Relaxed structures from a DFT study of Ti on Si's site at the Lomer edge dislocation in Si (Fd-3m)

They can include metastable forms and reference structures, such as a clean host or a free molecule. Learned potentials proposed many of the starting structures, and made any amorphous part.

The defect in the dipole's cell (Si559Ti, charge -2, net moment 1.3 μB), relaxed in r2SCAN:
560
Lattice="19.118 -19.3038 -1.9265 19.1181 19.3038 1.9234 0 0 15.3992" pbc="T T T"
Si 19.189 -17.247 -0.002
Si 21.209 -15.866 -0.004
Si 17.374 -15.842 -0.003
Si 15.894 -11.676 -0.002
Si 19.63 -11.736 -0.004
Si 23.473 -11.731 -0.005
Si 12.116 -11.562 -0.003
Si 25.454 -10.367 -0.004
Si 14.043 -10.296 -0.003
Si 17.786 -10.312 -0.003
Si 21.556 -10.342 -0.005
Si 8.279 -6.469 -0.001
Si 12.124 -6.469 -0.002
Si 15.842 -6.3 -0.002
Si 19.56 -6.17 -0.004
Si 23.413 -6.154 -0.005
Si 27.356 -6.04 -0.004
Si 31.278 -6.049 -0.001
Si 10.202 -5.236 -0.001
Si 6.495 -5.019 -0.001
Si 13.91 -5.018 -0.001
Si 17.601 -4.807 -0.004
Si 21.428 -4.774 -0.004
Si 25.308 -4.729 -0.004
Si 33.333 -4.742 -0.001
Si 29.327 -4.589 -0.002
Si 9.019 -1.238 -0.001
Si 11.405 -1.238 0
Si 5.414 -0.762 -0.001
Si 15.016 -0.755 -0.003
Si 1.538 -0.707 0
Si 18.929 -0.665 -0.003
Si 26.74 -0.742 -0.002
Si 35.899 -0.668 -0.002
Si 31.954 -0.561 -0.002
Si 23.065 -0.339 -0.005
Si 18.844 -18.592 1.923
Si 17.573 -14.485 1.921
Si 21.393 -14.494 1.921
Si 19.528 -13.105 1.92
Si 23.397 -13.135 1.92
Si 15.82 -12.991 1.922
Si 10.191 -9.016 1.921
Si 14.053 -9.009 1.922
Si 17.795 -8.971 1.921
Si 21.562 -8.949 1.918
Si 25.453 -8.933 1.92
Si 29.311 -8.931 1.923
Si 8.262 -7.746 1.923
Si 12.126 -7.749 1.922
Si 15.899 -7.618 1.921
Si 23.481 -7.562 1.918
Si 19.644 -7.547 1.917
Si 27.382 -7.486 1.922
Si 10.208 -3.989 1.924
Si 6.593 -3.716 1.923
Si 13.828 -3.713 1.923
Si 17.429 -3.443 1.915
Si 21.293 -3.357 1.888
Si 25.189 -3.339 1.928
Si 33.465 -3.344 1.925
Si 29.347 -3.156 1.947
Si 8.518 -2.474 1.922
Si 11.899 -2.474 1.925
Si 4.99 -2.097 1.924
Si 15.433 -2.092 1.921
Si 19.241 -2.028 1.913
Si 35.567 -2.022 1.923
Si 23.148 -1.912 1.857
Si 31.568 -1.907 1.929
Si 7.943 1.898 1.923
Si 12.455 1.895 1.923
Si 3.936 2.024 1.924
Si 16.441 2.025 1.923
Si 20.272 2.06 1.916
Si 34.5 2.099 1.921
Si 27.567 2.4 1.896
Si 30.967 2.48 1.927
Si 10.199 3.111 1.924
Si 6.044 3.343 1.922
Si 14.343 3.35 1.926
Si 18.269 3.451 1.926
Si 25.608 3.638 1.903
Si 32.898 3.722 1.923
Si 29.241 3.958 1.904
Si 8.258 7.483 1.923
Si 12.125 7.481 1.925
Si 16.024 7.572 1.927
Si 19.855 7.581 1.928
Si 23.603 7.622 1.923
Si 27.362 7.734 1.919
Si 10.195 8.927 1.925
Si 14.05 8.935 1.926
Si 17.935 8.97 1.927
Si 21.713 8.986 1.924
Si 25.446 9.01 1.923
Si 29.298 9.002 1.92
Si 23.683 12.999 1.923
Si 16.106 13.139 1.926
Si 19.974 13.112 1.925
Si 18.109 14.499 1.925
Si 21.927 14.491 1.924
Si 27.138 -1.965 1.953
Si 23.877 2.097 2.019
Si 22.012 3.545 1.968
Si 19.196 -17.247 3.848
Si 21.214 -15.865 3.846
Si 17.385 -15.841 3.847
Si 15.894 -11.676 3.847
Si 19.63 -11.736 3.845
Si 23.472 -11.732 3.844
Si 12.114 -11.569 3.841
Si 25.453 -10.367 3.845
Si 14.041 -10.3 3.844
Si 17.786 -10.312 3.845
Si 21.556 -10.342 3.843
Si 8.28 -6.47 3.849
Si 12.123 -6.473 3.849
Si 15.843 -6.3 3.845
Si 19.566 -6.162 3.83
Si 23.405 -6.161 3.842
Si 27.355 -6.045 3.849
Si 10.202 -5.237 3.848
Si 6.496 -5.02 3.848
Si 13.909 -5.021 3.848
Si 17.602 -4.804 3.84
Si 21.435 -4.76 3.818
Si 25.301 -4.745 3.844
Si 9.014 -1.24 3.848
Si 11.398 -1.24 3.85
Si 5.413 -0.762 3.849
Si 14.993 -0.761 3.846
Si 1.538 -0.707 3.85
Si 18.858 -0.702 3.845
Si 22.717 -0.674 3.842
Si 35.898 -0.667 3.848
Si 26.66 -0.573 3.839
Si 31.953 -0.548 3.849
Si 7.551 0.546 3.848
Si 12.86 0.547 3.849
Si 3.603 0.67 3.848
Si 16.799 0.675 3.848
Si 20.664 0.721 3.843
Si 34.087 0.765 3.848
Si 30.485 1.236 3.849
Si 10.194 4.573 3.849
Si 6.172 4.742 3.847
Si 25.581 4.98 3.831
Si 33.007 5.024 3.847
Si 29.283 5.212 3.833
Si 8.235 6.035 3.848
Si 12.155 6.035 3.85
Si 23.668 6.302 3.844
Si 27.36 6.445 3.836
Si 31.208 6.454 3.838
Si 21.72 10.324 3.849
Si 25.455 10.296 3.847
Si 19.873 11.744 3.85
Si 23.611 11.684 3.848
Si 22.12 15.847 3.849
Si 20.308 17.253 3.848
Si 31.282 -6.055 3.858
Si 33.333 -4.741 3.851
Si 29.331 -4.604 3.863
Si 24.518 0.76 3.881
Si 28.101 1.223 3.851
Si 14.209 4.744 3.851
Si 18.091 4.816 3.854
Si 21.87 4.868 3.888
Si 16.098 6.172 3.852
Si 19.932 6.233 3.865
Si 14.052 10.367 3.852
Si 17.944 10.357 3.853
Si 16.028 11.739 3.852
Si 12.132 11.813 3.852
Si 18.293 15.87 3.85
Si 18.846 -18.591 5.773
Si 17.577 -14.483 5.772
Si 21.395 -14.493 5.771
Si 19.53 -13.103 5.771
Si 23.398 -13.134 5.77
Si 15.824 -12.989 5.774
Si 10.188 -9.026 5.773
Si 14.05 -9.014 5.772
Si 17.797 -8.968 5.766
Si 21.558 -8.951 5.768
Si 25.45 -8.934 5.77
Si 29.31 -8.933 5.773
Si 12.122 -7.755 5.773
Si 8.264 -7.747 5.774
Si 15.896 -7.62 5.77
Si 23.476 -7.565 5.767
Si 19.646 -7.541 5.759
Si 27.379 -7.489 5.773
Si 10.203 -3.99 5.774
Si 6.589 -3.717 5.773
Si 13.82 -3.717 5.773
Si 17.408 -3.454 5.769
Si 21.226 -3.432 5.768
Si 25.16 -3.353 5.769
Si 33.457 -3.341 5.774
Si 29.309 -3.123 5.772
Si 8.514 -2.475 5.773
Si 11.893 -2.476 5.775
Si 4.988 -2.097 5.774
Si 15.421 -2.094 5.772
Si 19.216 -2.043 5.771
Si 23.066 -2.019 5.771
Si 35.563 -2.02 5.773
Si 27.054 -1.907 5.773
Si 31.558 -1.898 5.774
Si 7.944 1.897 5.773
Si 12.457 1.895 5.774
Si 3.939 2.024 5.773
Si 16.448 2.022 5.774
Si 20.294 2.05 5.773
Si 24.083 2.095 5.791
Si 34.515 2.1 5.772
Si 27.608 2.467 5.773
Si 30.99 2.475 5.772
Si 10.201 3.112 5.774
Si 6.046 3.343 5.772
Si 14.348 3.347 5.776
Si 18.285 3.442 5.775
Si 22.095 3.467 5.778
Si 25.684 3.709 5.778
Si 32.914 3.72 5.772
Si 29.295 3.984 5.771
Si 8.258 7.483 5.772
Si 12.126 7.48 5.775
Si 16.026 7.571 5.778
Si 19.854 7.586 5.788
Si 23.612 7.62 5.771
Si 27.364 7.731 5.763
Si 10.195 8.925 5.774
Si 14.051 8.933 5.777
Si 17.935 8.973 5.782
Si 21.718 8.983 5.772
Si 25.451 9.011 5.773
Si 29.299 8.999 5.766
Si 23.684 12.999 5.772
Si 16.106 13.142 5.776
Si 19.976 13.111 5.775
Si 18.11 14.499 5.775
Si 21.928 14.49 5.774
Si 19.196 -17.247 7.698
Si 21.214 -15.865 7.696
Si 17.385 -15.841 7.697
Si 15.898 -11.67 7.698
Si 19.629 -11.734 7.696
Si 23.471 -11.731 7.695
Si 12.116 -11.567 7.706
Si 25.451 -10.367 7.696
Si 14.043 -10.297 7.702
Si 17.791 -10.302 7.697
Si 21.554 -10.341 7.695
Si 8.278 -6.47 7.699
Si 12.12 -6.474 7.697
Si 15.836 -6.305 7.697
Si 19.545 -6.188 7.695
Si 23.4 -6.168 7.694
Si 27.348 -6.043 7.695
Si 31.27 -6.043 7.698
Si 10.2 -5.237 7.699
Si 6.494 -5.02 7.698
Si 13.905 -5.022 7.698
Si 17.594 -4.811 7.695
Si 21.409 -4.8 7.695
Si 25.292 -4.745 7.695
Si 33.328 -4.738 7.699
Si 29.311 -4.581 7.697
Si 9.013 -1.241 7.698
Si 11.396 -1.24 7.7
Si 5.413 -0.763 7.699
Si 14.991 -0.762 7.697
Si 1.539 -0.707 7.7
Si 18.853 -0.706 7.697
Si 22.716 -0.672 7.695
Si 35.9 -0.666 7.698
Si 26.652 -0.558 7.697
Si 31.954 -0.546 7.698
Si 7.55 0.546 7.698
Si 12.858 0.547 7.699
Si 3.604 0.67 7.698
Si 16.798 0.673 7.7
Si 20.664 0.712 7.698
Si 24.523 0.757 7.699
Si 34.09 0.766 7.697
Si 28.111 1.23 7.697
Si 30.493 1.241 7.698
Si 10.195 4.573 7.699
Si 6.172 4.742 7.697
Si 14.213 4.742 7.701
Si 18.099 4.81 7.7
Si 21.909 4.822 7.7
Si 25.596 5.024 7.697
Si 33.012 5.024 7.698
Si 29.301 5.233 7.698
Si 8.235 6.035 7.698
Si 12.157 6.034 7.7
Si 16.104 6.169 7.701
Si 19.958 6.204 7.701
Si 23.668 6.309 7.698
Si 27.381 6.468 7.698
Si 31.223 6.468 7.697
Si 21.725 10.32 7.699
Si 25.458 10.296 7.698
Si 14.054 10.364 7.703
Si 17.94 10.365 7.701
Si 16.024 11.744 7.701
Si 19.877 11.742 7.7
Si 23.613 11.684 7.698
Si 12.133 11.808 7.705
Si 22.118 15.847 7.699
Si 18.289 15.871 7.7
Si 20.306 17.253 7.698
Si 18.844 -18.592 9.622
Si 17.574 -14.484 9.623
Si 21.393 -14.493 9.621
Si 19.528 -13.104 9.621
Si 23.396 -13.134 9.62
Si 15.821 -12.988 9.622
Si 10.192 -9.016 9.627
Si 14.054 -9.007 9.625
Si 17.798 -8.967 9.628
Si 21.558 -8.951 9.622
Si 25.45 -8.934 9.621
Si 29.31 -8.932 9.621
Si 8.262 -7.746 9.625
Si 12.126 -7.748 9.625
Si 15.9 -7.616 9.626
Si 23.476 -7.565 9.623
Si 19.647 -7.541 9.631
Si 27.379 -7.489 9.62
Si 10.203 -3.99 9.624
Si 6.589 -3.717 9.623
Si 13.819 -3.717 9.623
Si 17.408 -3.455 9.621
Si 21.226 -3.432 9.621
Si 25.16 -3.353 9.619
Si 33.456 -3.341 9.624
Si 29.309 -3.123 9.621
Si 8.514 -2.475 9.623
Si 11.894 -2.475 9.625
Si 4.988 -2.097 9.624
Si 15.421 -2.094 9.622
Si 19.216 -2.044 9.624
Si 23.066 -2.02 9.62
Si 35.563 -2.02 9.622
Si 27.054 -1.908 9.62
Si 31.558 -1.898 9.622
Si 7.944 1.897 9.623
Si 12.457 1.895 9.624
Si 3.938 2.024 9.623
Si 16.448 2.022 9.625
Si 20.294 2.051 9.622
Si 24.083 2.095 9.606
Si 34.515 2.1 9.621
Si 27.607 2.467 9.62
Si 30.989 2.475 9.624
Si 10.201 3.111 9.624
Si 6.046 3.343 9.622
Si 14.348 3.347 9.627
Si 18.285 3.442 9.626
Si 22.095 3.466 9.622
Si 25.684 3.709 9.617
Si 32.914 3.72 9.623
Si 29.294 3.983 9.623
Si 8.256 7.482 9.623
Si 12.126 7.479 9.624
Si 16.028 7.569 9.624
Si 19.854 7.587 9.612
Si 23.612 7.62 9.625
Si 27.365 7.731 9.632
Si 10.194 8.924 9.624
Si 14.053 8.93 9.625
Si 17.935 8.973 9.619
Si 21.719 8.983 9.625
Si 25.452 9.011 9.623
Si 29.3 9 9.629
Si 23.682 12.998 9.623
Si 16.102 13.143 9.626
Si 19.974 13.112 9.624
Si 18.107 14.499 9.624
Si 21.927 14.49 9.623
Si 19.189 -17.247 11.547
Si 21.209 -15.865 11.545
Si 17.374 -15.842 11.547
Si 15.894 -11.675 11.549
Si 19.63 -11.736 11.547
Si 23.472 -11.731 11.546
Si 12.116 -11.562 11.55
Si 25.453 -10.367 11.546
Si 14.043 -10.296 11.549
Si 17.786 -10.311 11.549
Si 21.556 -10.342 11.547
Si 8.279 -6.469 11.549
Si 12.125 -6.469 11.549
Si 23.405 -6.16 11.547
Si 31.282 -6.055 11.539
Si 27.354 -6.045 11.543
Si 10.202 -5.236 11.549
Si 6.495 -5.019 11.549
Si 25.301 -4.744 11.546
Si 33.333 -4.742 11.546
Si 29.331 -4.604 11.532
Si 9.014 -1.24 11.548
Si 11.398 -1.24 11.55
Si 5.413 -0.762 11.549
Si 14.993 -0.761 11.547
Si 1.538 -0.707 11.55
Si 18.858 -0.702 11.549
Si 22.716 -0.675 11.548
Si 35.898 -0.667 11.548
Si 31.953 -0.548 11.547
Si 7.551 0.546 11.548
Si 12.86 0.547 11.55
Si 3.603 0.67 11.548
Si 24.518 0.76 11.516
Si 34.087 0.765 11.545
Si 28.101 1.223 11.542
Si 30.485 1.236 11.547
Si 10.193 4.573 11.549
Si 6.171 4.742 11.547
Si 18.091 4.815 11.547
Si 21.869 4.869 11.511
Si 33.009 5.026 11.547
Si 8.234 6.035 11.548
Si 19.931 6.234 11.534
Si 21.72 10.324 11.548
Si 25.455 10.296 11.548
Si 14.054 10.364 11.547
Si 17.944 10.357 11.548
Si 16.028 11.739 11.549
Si 19.873 11.744 11.549
Si 23.611 11.685 11.548
Si 12.133 11.809 11.544
Si 22.118 15.848 11.549
Si 18.289 15.87 11.55
Si 20.306 17.253 11.548
Si 15.844 -6.298 11.551
Si 19.566 -6.162 11.56
Si 13.911 -5.018 11.55
Si 17.603 -4.803 11.552
Si 21.435 -4.759 11.573
Si 26.66 -0.573 11.554
Si 16.799 0.676 11.552
Si 20.664 0.722 11.553
Si 14.209 4.743 11.55
Si 25.581 4.979 11.564
Si 29.283 5.213 11.561
Si 12.154 6.035 11.55
Si 16.099 6.171 11.55
Si 23.668 6.302 11.552
Si 27.36 6.445 11.559
Si 31.209 6.455 11.556
Si 29.346 -3.155 13.447
Si 27.137 -1.964 13.441
Si 23.872 2.098 13.377
Si 22.01 3.546 13.431
Si 18.844 -18.592 13.472
Si 17.572 -14.485 13.472
Si 21.392 -14.494 13.471
Si 19.527 -13.106 13.471
Si 23.396 -13.135 13.47
Si 15.818 -12.992 13.473
Si 10.191 -9.015 13.474
Si 14.053 -9.008 13.473
Si 17.795 -8.97 13.473
Si 21.562 -8.949 13.471
Si 25.453 -8.932 13.471
Si 29.311 -8.931 13.472
Si 8.261 -7.746 13.474
Si 12.126 -7.748 13.473
Si 15.899 -7.617 13.473
Si 23.481 -7.562 13.472
Si 19.645 -7.546 13.474
Si 27.382 -7.487 13.471
Si 10.208 -3.988 13.474
Si 6.592 -3.716 13.474
Si 13.829 -3.711 13.474
Si 17.429 -3.442 13.476
Si 21.292 -3.357 13.502
Si 25.188 -3.338 13.462
Si 33.466 -3.346 13.472
Si 8.518 -2.474 13.474
Si 11.899 -2.474 13.474
Si 4.99 -2.097 13.474
Si 15.433 -2.091 13.473
Si 19.241 -2.028 13.482
Si 35.567 -2.022 13.472
Si 23.145 -1.912 13.535
Si 31.568 -1.908 13.466
Si 7.942 1.898 13.473
Si 12.455 1.895 13.475
Si 3.935 2.024 13.473
Si 16.44 2.025 13.476
Si 20.27 2.061 13.479
Si 34.5 2.099 13.472
Si 27.566 2.4 13.498
Si 30.968 2.481 13.468
Si 10.199 3.111 13.475
Si 6.044 3.343 13.472
Si 14.342 3.35 13.477
Si 18.269 3.451 13.475
Si 25.607 3.636 13.492
Si 32.898 3.723 13.471
Si 29.241 3.958 13.491
Si 8.257 7.483 13.473
Si 12.125 7.481 13.474
Si 16.024 7.571 13.474
Si 19.855 7.581 13.472
Si 23.603 7.622 13.473
Si 27.362 7.734 13.476
Si 10.195 8.926 13.474
Si 14.05 8.934 13.474
Si 17.935 8.97 13.475
Si 21.713 8.986 13.473
Si 25.446 9.01 13.473
Si 29.298 9.002 13.474
Si 23.683 12.999 13.473
Si 16.107 13.139 13.474
Si 19.974 13.112 13.474
Si 18.109 14.499 13.474
Si 21.927 14.491 13.473
Si 7.552 0.546 15.398
Si 12.87 0.548 15.399
Si 3.603 0.67 15.398
Si 16.829 0.681 15.399
Si 20.77 0.747 15.396
Si 34.085 0.761 15.396
Si 28.128 1.105 15.397
Si 30.518 1.245 15.397
Ti 25.08 1.296 15.396
Si 10.193 4.573 15.399
Si 6.171 4.742 15.397
Si 14.207 4.746 15.401
Si 18.086 4.818 15.4
Si 21.879 4.846 15.399
Si 25.569 4.987 15.397
Si 33.004 5.023 15.397
Si 29.285 5.228 15.397
Si 8.234 6.035 15.398
Si 12.153 6.037 15.4
Si 16.096 6.175 15.401
Si 19.938 6.221 15.4
Si 23.656 6.306 15.398
Si 27.356 6.449 15.397
Si 31.213 6.462 15.396
Si 21.719 10.324 15.398
Si 25.453 10.296 15.398
Si 14.052 10.367 15.4
Si 17.943 10.358 15.4
Si 16.027 11.74 15.4
Si 19.873 11.744 15.399
Si 23.61 11.685 15.397
Si 12.132 11.812 15.398
Si 22.12 15.847 15.398
Si 18.292 15.87 15.4
Si 20.308 17.252 15.398
